Relaxed structures: Pm-3n V3Sn(100) on P21 HfZrO4(001) [ferroelectric hafnia (100)]

1 cell of V3Sn(100) on 1 of HfZrO4(001), with [001] along [100]; the film is strained by +2.7% and +2.3% in the plane and −1.9% along its normal. The learned potential PET-MAD placed the film on the substrate, for up to three pairs of terminations. DFT then relaxed up to 6 Å on each side of the interface, with the rest of the substrate held and the rest of the film rigid, and the same atoms of each slab alone.

The interface (8 Hf, 32 O, 5 Sn, 15 V and 8 Zr atoms), relaxed in r2SCAN+rVV10:
68
Lattice="5.0394 0 0 0 5.0603 0 0 0 46.08" pbc="T T F"
O 0.007 1.216 6.744
O 2.485 3.902 6.934
Hf 1.207 2.496 7.673
Hf 3.809 0.032 7.856
O 2.71 1.572 8.54
O 0.101 3.769 8.781
O 0.096 1.246 9.327
O 2.776 4.206 9.669
Zr 3.832 2.51 10.284
Zr 1.189 0.005 10.575
O 2.172 1.769 11.165
O 4.861 3.786 11.599
O 4.843 1.26 11.903
O 2.172 4.335 12.381
Hf 1.163 2.516 12.903
Hf 3.87 5.046 13.239
O 2.861 1.805 13.761
O 0.201 3.782 14.286
O 0.192 1.254 14.456
O 2.894 4.362 14.999
Zr 3.859 2.51 15.529
Zr 1.175 5.04 15.86
O 2.14 1.832 16.39
O 4.842 3.784 16.933
O 4.833 1.252 17.103
O 2.173 4.335 17.628
Hf 1.164 2.516 18.15
Hf 3.871 5.046 18.486
O 2.862 1.805 19.007
O 0.202 3.782 19.533
O 0.193 1.254 19.703
O 2.895 4.362 20.246
Zr 3.86 2.51 20.776
Zr 1.176 5.04 21.106
O 2.141 1.832 21.637
O 4.847 3.782 22.157
O 4.847 1.241 22.374
O 2.177 4.334 22.896
Hf 1.174 2.518 23.407
Hf 3.864 5.056 23.743
O 2.866 1.807 24.225
O 0.197 3.784 24.744
O 0.151 1.237 25.035
O 2.927 4.375 25.595
Zr 3.868 2.548 26.067
Zr 1.18 5.06 26.338
O 2.156 1.777 26.732
O 0.041 3.656 27.365
V 1.325 2.446 28.328
V 4.605 3.802 29.307
Sn 2.132 5.009 29.413
V 4.652 1.279 29.589
V 1.978 2.498 30.654
V 0.691 0.183 31.789
V 3.293 0.159 31.93
Sn 4.503 2.709 31.868
V 1.976 2.598 33.073
Sn 1.897 0.099 34.27
V 4.416 1.323 34.267
V 4.414 3.936 34.268
V 1.906 2.631 35.517
Sn 4.426 2.629 36.643
V 0.656 0.101 36.71
V 3.156 0.1 36.704
V 1.905 2.628 37.877
V 4.436 1.112 38.864
V 4.431 4.139 38.871
Sn 1.913 0.099 39.344

The strained slab of Pm-3n V3Sn(100) alone (5 Sn and 15 V atoms), relaxed in r2SCAN+rVV10:
20
Lattice="5.0394 0 0 0 5.0603 0 0 0 24" pbc="T T F"
V 1.674 2.56 6.494
Sn 2.32 0.029 7.306
V 4.806 1.313 7.638
V 4.806 3.805 7.638
V 2.094 2.559 8.624
V 0.828 0.029 9.785
V 3.446 0.029 9.965
Sn 4.65 2.559 9.999
V 2.147 2.558 11.181
Sn 1.996 0.027 12.336
V 4.514 1.251 12.333
V 4.512 3.864 12.334
V 2.005 2.559 13.584
Sn 4.525 2.557 14.71
V 0.755 0.029 14.776
V 3.255 0.028 14.771
V 2.004 2.556 15.943
V 4.535 1.04 16.931
V 4.53 4.067 16.937
Sn 2.011 0.027 17.41

The interface (8 Hf, 32 O, 5 Sn, 15 V and 8 Zr atoms), relaxed in r2SCAN+rVV10:
68
Lattice="5.0394 0 0 0 5.0603 0 0 0 46.08" pbc="T T F"
O 5.006 1.251 6.737
O 2.551 3.938 6.911
Zr 3.819 2.526 7.694
Zr 1.22 0.051 7.845
O 2.286 1.614 8.547
O 4.958 3.786 8.818
O 4.916 1.265 9.341
O 2.312 4.186 9.665
Hf 1.201 2.529 10.272
Hf 3.86 0.02 10.589
O 2.828 1.747 11.166
O 0.189 3.791 11.575
O 0.182 1.266 11.892
O 2.894 4.362 12.378
Zr 3.859 2.51 12.909
Zr 1.175 5.04 13.239
O 2.14 1.832 13.769
O 4.842 3.784 14.312
O 4.833 1.252 14.482
O 2.173 4.335 15.007
Hf 1.164 2.516 15.529
Hf 3.871 5.046 15.865
O 2.862 1.805 16.387
O 0.202 3.782 16.912
O 0.193 1.254 17.082
O 2.895 4.362 17.625
Zr 3.86 2.51 18.155
Zr 1.176 5.04 18.485
O 2.141 1.832 19.016
O 4.843 3.784 19.559
O 4.834 1.252 19.729
O 2.174 4.335 20.254
Hf 1.165 2.516 20.776
Hf 3.872 5.046 21.111
O 2.863 1.805 21.634
O 0.198 3.78 22.143
O 0.178 1.242 22.36
O 2.89 4.357 22.891
Zr 3.852 2.511 23.416
Zr 1.182 5.046 23.738
O 2.134 1.834 24.227
O 4.857 3.779 24.758
O 4.883 1.221 25.078
O 2.162 4.319 25.591
Hf 1.168 2.547 26.059
Hf 3.87 5.042 26.364
O 2.818 1.697 26.739
O 4.978 3.607 27.336
V 3.676 2.4 28.327
V 0.36 3.76 29.304
Sn 2.841 4.952 29.4
V 0.321 1.226 29.579
V 2.982 2.44 30.646
V 4.268 0.136 31.785
V 1.669 0.111 31.918
Sn 0.461 2.661 31.861
V 2.992 2.554 33.064
Sn 3.054 0.054 34.262
V 0.533 1.277 34.259
V 0.531 3.89 34.26
V 3.063 2.586 35.51
Sn 0.544 2.583 36.635
V 1.813 0.055 36.702
V 4.313 0.055 36.696
V 3.062 2.583 37.869
V 0.554 1.066 38.856
V 0.548 4.094 38.863
Sn 3.07 0.053 39.336

The interface (8 Hf, 32 O, 5 Sn, 15 V and 8 Zr atoms), relaxed in r2SCAN+rVV10:
68
Lattice="5.0394 0 0 0 5.0603 0 0 0 46.08" pbc="T T F"
O 0.007 1.216 6.787
O 2.485 3.902 6.977
Hf 1.207 2.496 7.716
Hf 3.809 0.032 7.899
O 2.71 1.572 8.583
O 0.101 3.769 8.824
O 0.096 1.246 9.37
O 2.776 4.206 9.712
Zr 3.832 2.51 10.327
Zr 1.189 0.005 10.618
O 2.172 1.769 11.208
O 4.861 3.786 11.642
O 4.843 1.26 11.946
O 2.172 4.335 12.424
Hf 1.163 2.516 12.946
Hf 3.87 5.046 13.282
O 2.861 1.805 13.804
O 0.201 3.782 14.329
O 0.192 1.254 14.499
O 2.894 4.362 15.042
Zr 3.859 2.51 15.572
Zr 1.175 5.04 15.903
O 2.14 1.832 16.433
O 4.842 3.784 16.976
O 4.833 1.252 17.146
O 2.173 4.335 17.671
Hf 1.164 2.516 18.193
Hf 3.871 5.046 18.529
O 2.862 1.805 19.051
O 0.202 3.782 19.576
O 0.193 1.254 19.746
O 2.895 4.362 20.289
Zr 3.86 2.51 20.819
Zr 1.176 5.04 21.149
O 2.141 1.832 21.68
O 4.841 3.787 22.198
O 4.852 1.25 22.427
O 2.175 4.317 22.925
Hf 1.174 2.522 23.459
Hf 3.865 5.056 23.774
O 2.837 1.768 24.273
O 0.174 3.777 24.792
O 0.113 1.195 25.13
O 2.866 4.322 25.56
Zr 3.846 2.561 26.089
Zr 1.194 5.001 26.419
O 2.114 1.735 26.77
O 0.364 3.325 27.42
V 2.003 2.452 28.564
Sn 3.36 0.028 28.781
V 4.497 2.556 28.972
V 0.847 0.315 29.946
V 3.409 1.508 31.119
Sn 0.941 2.796 31.167
V 3.46 3.952 31.239
V 0.848 0.253 32.358
Sn 3.391 0.278 33.581
V 2.177 2.807 33.582
V 4.606 2.812 33.583
V 0.871 0.273 34.772
Sn 0.868 2.804 35.907
V 3.386 1.596 36.03
V 3.386 4.014 36.027
V 0.873 0.277 37.263
V 2.088 2.805 38.265
V 4.703 2.803 38.272
Sn 3.393 0.273 38.537
V 0.873 0.272 39.315

The strained slab of Pm-3n V3Sn(100) alone (5 Sn and 15 V atoms), relaxed in r2SCAN+rVV10:
20
Lattice="5.0394 0 0 0 5.0603 0 0 0 24" pbc="T T F"
Sn 3.456 0.169 6.564
V 2.458 2.699 7.072
V 4.452 2.7 7.072
V 0.936 0.168 8
V 3.454 1.406 9.193
V 3.455 3.991 9.193
Sn 0.935 2.698 9.304
V 0.936 0.168 10.432
Sn 3.456 0.169 11.671
V 2.242 2.698 11.672
V 4.67 2.702 11.673
V 0.936 0.164 12.861
Sn 0.933 2.695 13.997
V 3.451 1.487 14.12
V 3.45 3.905 14.117
V 0.938 0.167 15.353
V 2.153 2.695 16.355
V 4.768 2.694 16.362
Sn 3.458 0.164 16.627
V 0.938 0.163 17.405
